Relaxed point defects in BeGaLi2AlS5 (C2)

Each is one defect in a periodic cell, named by the atoms that it adds and removes. Nearby atoms may have rearranged, and its site needn't be the most stable one. Unless it was free, the lattice is the bulk crystal's, which may come from another functional.

P in place of one S atom (Al6Be6Ga6Li12PS29, charge +1), relaxed in r2SCAN+rVV10:
60
Lattice="5.7466 7.9661 0.0181 5.7466 -7.9661 0.0181 -0.5105 0 -12.0362" pbc="T T T"
S 5.282 -6.613 -11.978
S 5.287 -1.095 -11.946
Be 6.961 5.454 -11.622
P 3.002 -3.786 -11.497
Be 7.031 -5.236 -11.433
Be 7.041 0.075 -11.449
S 8.616 -1.317 -10.964
S 2.886 1.398 -10.971
Ga 4.744 -2.738 -10.304
Ga 4.729 2.586 -10.304
Ga 10.475 -0.216 -10.245
S 0.731 -1.541 -9.898
S 6.481 1.26 -9.856
S 6.406 -4.147 -9.811
Li 8.121 -2.721 -9.06
Li 2.387 -0.046 -9.101
Li 8.247 2.55 -9.079
S 4.18 -1.503 -8.492
S 9.952 1.074 -8.459
S 4.189 3.835 -8.495
Li 5.985 -0.034 -7.914
Li 5.997 5.246 -7.883
Li 5.924 -5.358 -7.835
S 7.795 3.88 -7.153
S 7.712 -1.456 -7.078
S 1.992 1.269 -7.143
Al 3.729 2.596 -6.663
Al 3.723 -2.701 -6.636
Al 9.466 -0.149 -6.622
S 5.474 1.343 -6.03
S 5.501 6.629 -5.996
S 5.422 -3.987 -5.924
Al 1.455 -0.02 -5.391
Al 7.239 2.559 -5.413
Al 7.22 -2.784 -5.335
S 3.188 -1.363 -4.91
S 8.91 1.167 -4.889
S 3.232 3.892 -4.892
Li 4.862 -5.415 -4.135
Li 4.996 -0.028 -4.145
Li 5.064 5.211 -4.133
S 6.685 -1.587 -3.479
S 0.977 1.241 -3.544
S 6.901 3.79 -3.541
Li 8.546 -0.178 -2.967
Li 2.81 -2.606 -2.947
Li 2.849 2.602 -2.938
S 4.596 1.208 -2.179
S 4.575 6.459 -2.186
Ga 0.503 -0.092 -1.775
Ga 6.32 2.551 -1.73
S 4.372 -3.874 -1.467
Ga 6.386 -2.641 -1.521
S 2.37 -1.17 -1.104
S 8.118 1.245 -1.082
S 8.132 -3.96 -1.001
Be 3.985 0.149 -0.532
Be 4.002 5.363 -0.533
Be 9.742 2.295 -0.38
S 5.76 4.108 -0.029

P in place of one S atom (Al6Be6Ga6Li12PS29, charge +3), loosely relaxed in r2SCAN+rVV10:
60
Lattice="5.7466 7.9661 0.0181 5.7466 -7.9661 0.0181 -0.5105 0 -12.0362" pbc="T T T"
S 5.336 -6.746 -11.984
S 5.394 -0.941 -12.007
S 5.028 3.935 -12.01
P 2.734 -2.856 -11.913
Be 6.949 -5.219 -11.454
Be 7.116 0.138 -11.391
Be 6.473 5 -11.214
S 8.551 -1.358 -10.905
S 2.794 1.377 -10.944
Ga 4.647 -2.408 -10.366
Ga 10.377 -0.268 -10.178
Ga 4.612 2.478 -10.154
S 6.012 -4.132 -9.955
S 6.485 1.308 -9.819
S 6.434 6.395 -9.844
Li 7.877 -2.815 -9.045
Li 2.291 0.005 -9.015
Li 8.194 2.456 -8.803
S 4.155 -1.347 -8.48
S 4.054 3.843 -8.468
S 9.992 1.05 -8.418
Li 5.917 -5.304 -7.862
Li 6.019 0.024 -7.851
Li 5.9 5.204 -7.802
S 7.718 -1.441 -7.08
S 1.94 1.311 -7.066
S 7.79 3.964 -7.114
Al 3.759 -2.657 -6.669
Al 9.473 -0.165 -6.572
Al 3.704 2.613 -6.593
S 5.452 -3.939 -5.971
S 5.513 1.431 -6.011
S 5.503 6.614 -5.931
Al 1.497 -0.079 -5.372
Al 7.286 2.627 -5.375
Al 7.235 -2.748 -5.331
S 3.296 -1.309 -4.953
S 8.933 1.192 -4.858
S 3.206 3.906 -4.831
Li 5.14 -5.636 -4.428
Li 5.057 0.043 -4.167
Li 5.065 5.166 -4.115
S 6.707 -1.532 -3.477
S 6.984 3.885 -3.5
S 1.115 1.066 -3.406
Li 3.085 -2.709 -3.143
Li 8.617 -0.176 -2.943
Li 2.862 2.619 -2.913
S 4.666 1.297 -2.211
S 4.599 6.356 -2.114
Ga 6.391 2.598 -1.77
Ga 0.552 -0.285 -1.703
Ga 6.424 -2.573 -1.543
S 4.382 -3.895 -1.381
S 2.77 -1.19 -1.138
S 8.075 -3.971 -0.995
S 8.18 1.317 -1.019
Be 4.209 -5.834 -0.728
Be 4.168 0.322 -0.516
Be 3.904 5.33 -0.474

P in place of one S atom (Al6Be6Ga6Li12PS29, charge +2, atomic moments summing to 0.6 μB), loosely relaxed in r2SCAN+rVV10:
60
Lattice="5.7466 7.9661 0.0181 5.7466 -7.9661 0.0181 -0.5105 0 -12.0362" pbc="T T T"
S 5.274 -6.644 -11.975
S 5.317 -1.062 -11.973
P 3.092 -3.731 -11.559
Be 6.834 5.472 -11.607
Be 7.028 -5.238 -11.445
Be 7.063 0.078 -11.45
S 8.614 -1.338 -10.958
S 2.871 1.394 -10.976
Ga 4.789 -2.619 -10.298
Ga 4.718 2.561 -10.279
Ga 10.451 -0.224 -10.215
S 0.725 -1.55 -9.875
S 6.488 1.254 -9.86
S 6.346 -4.156 -9.831
Li 2.363 -0.02 -9.088
Li 8.095 -2.723 -9.045
Li 8.205 2.538 -9.005
S 4.171 -1.459 -8.488
S 9.954 1.079 -8.453
S 4.156 3.823 -8.498
Li 5.986 -0.014 -7.898
Li 5.953 5.24 -7.861
Li 5.912 -5.349 -7.814
S 7.705 -1.448 -7.086
S 1.97 1.27 -7.129
S 7.773 3.904 -7.144
Al 3.711 2.59 -6.652
Al 3.712 -2.69 -6.637
Al 9.454 -0.144 -6.612
S 5.466 1.351 -6.028
S 5.48 6.63 -5.986
S 5.412 -3.97 -5.925
Al 1.444 -0.033 -5.388
Al 7.23 2.566 -5.414
Al 7.217 -2.778 -5.349
S 3.186 -1.357 -4.91
S 8.911 1.187 -4.892
S 3.217 3.893 -4.89
Li 4.895 -5.435 -4.16
Li 4.987 -0.021 -4.159
Li 5.056 5.192 -4.15
S 6.702 -1.556 -3.498
S 0.996 1.211 -3.514
S 6.906 3.795 -3.537
Li 2.833 -2.625 -2.97
Li 8.579 -0.182 -3.004
Li 2.856 2.601 -2.948
S 4.59 1.204 -2.185
S 4.585 6.427 -2.179
Ga 0.503 -0.129 -1.769
Ga 6.322 2.539 -1.754
Ga 6.477 -2.593 -1.543
S 4.459 -3.897 -1.446
S 2.401 -1.225 -1.075
S 8.131 1.232 -1.099
S 8.157 -3.97 -1.001
Be 3.988 0.165 -0.533
Be 9.759 2.228 -0.462
Be 4.01 5.35 -0.524
S 5.776 4.078 -0.018

P in place of one S atom (Al6Be6Ga6Li12PS29, atomic moments summing to 0.6 μB), loosely relaxed in r2SCAN+rVV10:
60
Lattice="5.7466 7.9661 0.0181 5.7466 -7.9661 0.0181 -0.5105 0 -12.0362" pbc="T T T"
S 5.223 -1.208 -12.017
Be 7.02 -5.163 -11.509
Be 6.987 0.064 -11.468
Be 6.989 5.428 -11.492
S 8.561 -1.29 -10.971
S 2.837 1.393 -11.004
S 2.814 -3.897 -10.937
Ga 4.69 -2.749 -10.287
Ga 10.369 -0.04 -10.343
Ga 4.683 2.557 -10.31
S 0.606 -1.424 -9.905
S 6.406 -4.105 -9.837
S 6.379 1.174 -9.84
Li 8.134 -2.688 -9.067
Li 2.355 -0.044 -9.123
Li 8.102 2.593 -9.057
S 4.152 -1.493 -8.48
S 4.177 3.818 -8.493
S 9.889 1.153 -8.45
Li 5.958 -5.385 -7.888
Li 5.957 -0.059 -7.871
Li 5.978 5.272 -7.914
S 7.746 -1.418 -7.092
S 2.025 1.238 -7.139
S 7.752 3.896 -7.096
Al 3.741 2.586 -6.651
Al 3.743 -2.743 -6.646
Al 9.484 -0.088 -6.622
S 5.492 -3.988 -5.997
S 5.49 1.342 -5.999
S 5.5 6.638 -6.023
Al 7.245 -2.743 -5.355
Al 1.51 -0.092 -5.402
Al 7.25 2.57 -5.356
S 3.237 -1.429 -4.905
S 8.966 1.221 -4.869
S 3.236 3.898 -4.9
Li 5.034 -5.413 -4.138
Li 5.011 -0.053 -4.131
Li 5.046 5.249 -4.135
S 1.102 1.138 -3.578
S 6.795 -1.511 -3.513
S 6.849 3.801 -3.507
Li 2.9 -2.728 -2.929
Li 8.62 -0.071 -2.886
Li 2.86 2.599 -2.932
S 4.595 1.182 -2.162
S 4.617 6.481 -2.18
S 4.655 -4.221 -2.095
Ga 6.317 -2.748 -1.678
Ga 0.562 -0.077 -1.709
Ga 6.291 2.559 -1.692
S 2.418 -1.3 -1.062
S 8.171 -3.901 -1.038
S 8.135 1.376 -0.993
Be 3.968 0.076 -0.534
Be 3.992 5.424 -0.54
Be 3.886 -5.185 -0.445
P 5.806 -6.475 -0.019
S 5.749 4.109 0.016

P in place of one S atom (Al12Be12Ga12Li24PS59, charge -1), relaxed in r2SCAN+rVV10:
120
Lattice="11.4932 5.3107 0.0362 -5.2361 2.6554 12.0181 5.7466 -13.2768 0.0181" pbc="T T T"
S 5.755 -11.806 0.028
S 11.48 -3.843 0.038
S 11.493 1.449 0.038
Be 7.486 -10.549 0.54
Be 7.5 0.086 0.542
Be 13.283 -7.894 0.596
Be 7.505 -5.229 0.554
Be 1.758 -2.561 0.563
Be 13.258 -2.579 0.58
S 3.358 -3.936 1.049
S 3.347 1.391 1.045
S 9.095 -6.572 1.065
S 14.853 -3.932 1.092
S 9.098 -1.266 1.064
P 9.021 3.969 1.103
Ga 5.193 -8.066 1.737
Ga 5.19 -2.759 1.731
Ga 10.943 -0.089 1.747
Ga 5.193 2.565 1.714
Ga 10.929 -5.388 1.758
Ga 10.832 5.101 1.765
S 6.914 -9.418 2.184
S 12.63 -6.742 2.204
S 6.902 -4.123 2.19
S 12.649 -1.469 2.211
S 1.193 -1.449 2.185
S 6.863 1.153 2.186
Li 2.878 -5.356 2.938
Li 2.89 -0.034 2.933
Li 8.645 -8.007 2.954
Li 14.41 -5.393 2.983
Li 8.616 -2.684 2.95
Li 8.595 2.571 3
S 4.731 -12.112 3.584
S 10.437 -9.466 3.568
S 4.679 -6.805 3.557
S 10.404 -4.129 3.576
S 4.683 -1.506 3.556
S 10.434 1.149 3.583
Li 12.249 -8.018 4.145
Li 0.728 -2.686 4.122
Li 6.494 -10.665 4.153
Li 6.477 -5.361 4.156
Li 12.223 -2.71 4.174
Li 6.469 -0.056 4.166
S 2.528 -9.373 4.917
S 8.27 -6.715 4.937
S 2.514 -4.067 4.922
S 8.268 -1.411 4.943
S 2.538 1.253 4.922
S 8.273 3.908 4.965
Al 4.252 -8.037 5.397
Al 9.996 -5.372 5.412
Al 4.244 -2.732 5.395
Al -1.493 -0.052 5.382
Al 10.003 -0.078 5.417
Al 4.262 2.594 5.398
S 6.009 -9.271 6.036
S 11.753 -6.612 6.029
S 5.995 -3.971 6.037
S 0.254 -1.309 6.026
S 6.009 1.349 6.041
S 11.748 -1.327 6.063
Al 7.754 -8.026 6.684
Al 2.001 -5.385 6.661
Al 13.499 -5.375 6.7
Al 7.748 -2.73 6.679
Al 2.006 -0.072 6.651
Al 7.765 2.586 6.69
S 3.735 -6.716 7.136
S 3.731 -1.412 7.136
S -2.02 1.251 7.137
S 3.739 3.915 7.134
S 9.473 -4.069 7.164
S 9.484 1.234 7.163
Li 5.526 -5.358 7.925
Li -0.224 -2.706 7.892
Li 11.269 -2.712 7.946
Li 5.518 -0.043 7.911
Li -0.224 2.608 7.895
Li 5.554 5.264 7.894
S 1.567 -9.462 8.499
S 7.313 -6.808 8.528
S 1.573 -4.147 8.498
S 7.305 -1.491 8.508
S 1.568 1.151 8.496
S 7.327 3.799 8.533
Li 3.355 -8.013 9.115
Li 3.369 -2.697 9.119
Li 9.102 -0.05 9.136
Li -2.392 -0.036 9.112
Li 3.366 2.605 9.101
Li 9.126 -5.37 9.163
S 5.12 6.483 9.848
S 5.095 -4.11 9.883
S -0.658 -1.47 9.858
S 10.831 -1.455 9.897
S 5.097 1.192 9.878
S -0.673 3.839 9.856
Ga 6.786 -8.072 10.345
Ga 1.052 -5.406 10.314
Ga 6.81 -2.743 10.34
Ga 1.045 -0.096 10.32
Ga 12.528 -5.39 10.379
Ga 6.806 2.558 10.361
S 2.886 -6.575 10.994
S 8.639 -3.909 11.019
S 2.888 -1.267 11.001
S -2.865 1.387 10.99
S 8.648 1.373 11.024
S 2.87 4.01 10.971
Be 4.481 -5.231 11.51
Be -1.259 -2.577 11.495
Be 10.257 -2.59 11.534
Be 4.487 0.09 11.511
Be -1.281 2.739 11.493
Be 4.453 5.424 11.523
S 6.223 -6.503 12.038
S 0.504 -3.855 12.034
S 0.493 1.447 12.033
